Relaxed surfaces of AuZn2AlTe4 (I-42m)

Miller indices refer to the conventional cell with roughly a = 6.2 Å, c = 12.2 Å. A slab's termination, or an adsorbate's site, needn't be the most stable one. Unless it was free, the lattice is the bulk crystal's, which may come from another functional.

A (102) slab (5 Al, 5 Au, 20 Te and 10 Zn atoms), relaxed in r2SCAN:
40
Lattice="6.1915 0 0 0 17.3969 0 0 0 23.0569" pbc="T T F"
Te 1.304 6.451 6.622
Te 1.648 2.278 6.96
Te 1.651 14.892 6.99
Te 1.587 10.605 7.326
Au 0.643 17.297 7.541
Zn 0.289 4.298 7.749
Zn 0.392 12.85 7.959
Al 0.541 8.368 8.171
Zn 3.023 2.136 9.146
Te 4.531 17.34 9.108
Au 2.214 6.628 9.162
Al 2.989 15.204 9.193
Te 4.427 4.42 9.372
Te 4.495 13.001 9.426
Zn 3.125 10.762 9.464
Te 4.555 8.526 9.573
Te 1.349 2.154 11.349
Zn 6.01 17.344 11.259
Te 1.556 15.294 11.42
Al 5.937 4.291 11.528
Au 0.115 12.99 11.528
Te 1.556 10.686 11.637
Te 1.349 6.429 11.708
Zn 6.01 8.636 11.798
Te 4.555 0.057 13.484
Te 4.495 12.978 13.631
Zn 3.125 15.218 13.592
Te 4.427 4.162 13.685
Au 2.214 1.955 13.895
Zn 3.023 6.447 13.911
Te 4.531 8.64 13.949
Al 2.989 10.775 13.864
Al 0.541 0.215 14.885
Zn 0.392 13.129 15.098
Zn 0.289 4.284 15.307
Au 0.643 8.682 15.516
Te 1.587 15.375 15.731
Te 1.648 6.305 16.097
Te 1.651 11.088 16.067
Te 1.304 2.132 16.434

A (110) slab (3 Al, 3 Au, 12 Te and 6 Zn atoms), relaxed in r2SCAN with the first 8 atoms held:
24
Lattice="7.5164 0 0 -2.4162 7.1174 0 0 0 25.2678" pbc="T T F"
Te 6.254 0.905 11.508
Zn 3.758 0 11.571
Zn -1.208 3.559 11.571
Te 1.287 4.463 11.633
Au 0 0 13.76
Te 2.574 0.926 13.76
Al 2.55 3.559 13.76
Te 5.051 4.382 13.76
Te 1.292 4.46 6.58
Te 6.367 0.823 7.251
Zn -0.679 3.396 7.861
Zn 1.666 6.668 7.861
Au 1.987 3.962 9.091
Te 2.512 0.939 9.424
Te 5.019 4.437 9.424
Al -2.347 7.068 9.391
Te 1.243 4.496 15.823
Zn 3.691 0.038 16.008
Te 6.192 0.949 15.984
Zn 6.251 3.61 16.008
Au 2.942 3.278 17.508
Al -2.041 6.849 17.46
Te 2.574 0.743 18.281
Te 5.224 4.441 18.281

A (101) slab (6 Al, 6 Au, 24 Te and 12 Zn atoms), relaxed in r2SCAN:
48
Lattice="6.1915 0 0 0 13.6985 0 0 0 30.8289" pbc="T T F"
Te 4.7 4.956 7.722
Te 1.802 11.429 7.705
Au 0.045 13.224 8.174
Zn 3.37 3.353 9.079
Te 1.622 7.447 9.103
Zn 0.413 9.72 9.141
Te 4.37 0.833 9.344
Al 6.08 5.583 9.779
Al 3.002 12.321 9.868
Te 1.287 3.423 10.548
Te 4.506 10.241 10.558
Zn 3.028 8.078 11.232
Zn 6.115 1.262 11.337
Te 4.704 6.188 11.954
Te 1.544 12.98 11.963
Au 3.092 4.059 12.452
Au 6.171 10.83 12.631
Te 4.632 1.973 13.407
Te 1.584 8.763 13.363
Zn 6.178 6.763 14.078
Zn 3.065 13.628 14.054
Te 1.524 4.698 14.724
Te 4.572 11.56 14.76
Al 6.186 2.675 15.426
Al 3.09 9.478 15.403
Te 1.476 0.592 16.069
Te 4.619 7.454 16.105
Zn 3.082 5.389 16.751
Zn 6.161 12.223 16.775
Te 1.536 10.179 17.422
Te 4.68 3.389 17.466
Au 3.075 1.323 18.198
Au 6.188 8.094 18.377
Te 1.608 5.965 18.875
Te 4.64 12.87 18.866
Zn 3.019 10.89 19.492
Zn 6.124 4.075 19.597
Te 1.41 1.912 20.271
Te 4.383 8.729 20.28
Al 2.984 6.569 21.05
Al 6.098 13.53 20.961
Te 1.274 11.319 21.485
Zn 3.509 2.433 21.688
Te 4.717 4.705 21.726
Zn 0.274 8.8 21.75
Au 3.141 12.627 22.655
Te 4.898 0.723 23.124
Te 1.604 7.196 23.107

A (001) slab (3 Al, 3 Au, 12 Te and 6 Zn atoms), relaxed in r2SCAN:
24
Lattice="6.1915 0 0 0 6.1915 0 0 0 32.5891" pbc="T T F"
Te 1.847 1.48 8.545
Te 4.344 4.712 8.545
Zn 0 3.096 8.64
Au 0 0 9.973
Al 3.096 3.096 10.234
Te 4.643 1.576 11.729
Te 1.548 4.615 11.729
Zn 3.096 0 13.221
Zn 0 3.096 13.254
Te 1.511 1.502 14.742
Te 4.681 4.69 14.742
Al 0 0 16.295
Au 3.096 3.096 16.295
Te 4.681 1.502 17.847
Te 1.511 4.69 17.847
Zn 0 3.096 19.335
Zn 3.096 0 19.368
Te 1.548 1.576 20.86
Te 4.643 4.615 20.86
Al 3.096 3.096 22.355
Au 0 0 22.616
Zn 0 3.096 23.949
Te 4.344 1.48 24.044
Te 1.847 4.712 24.044
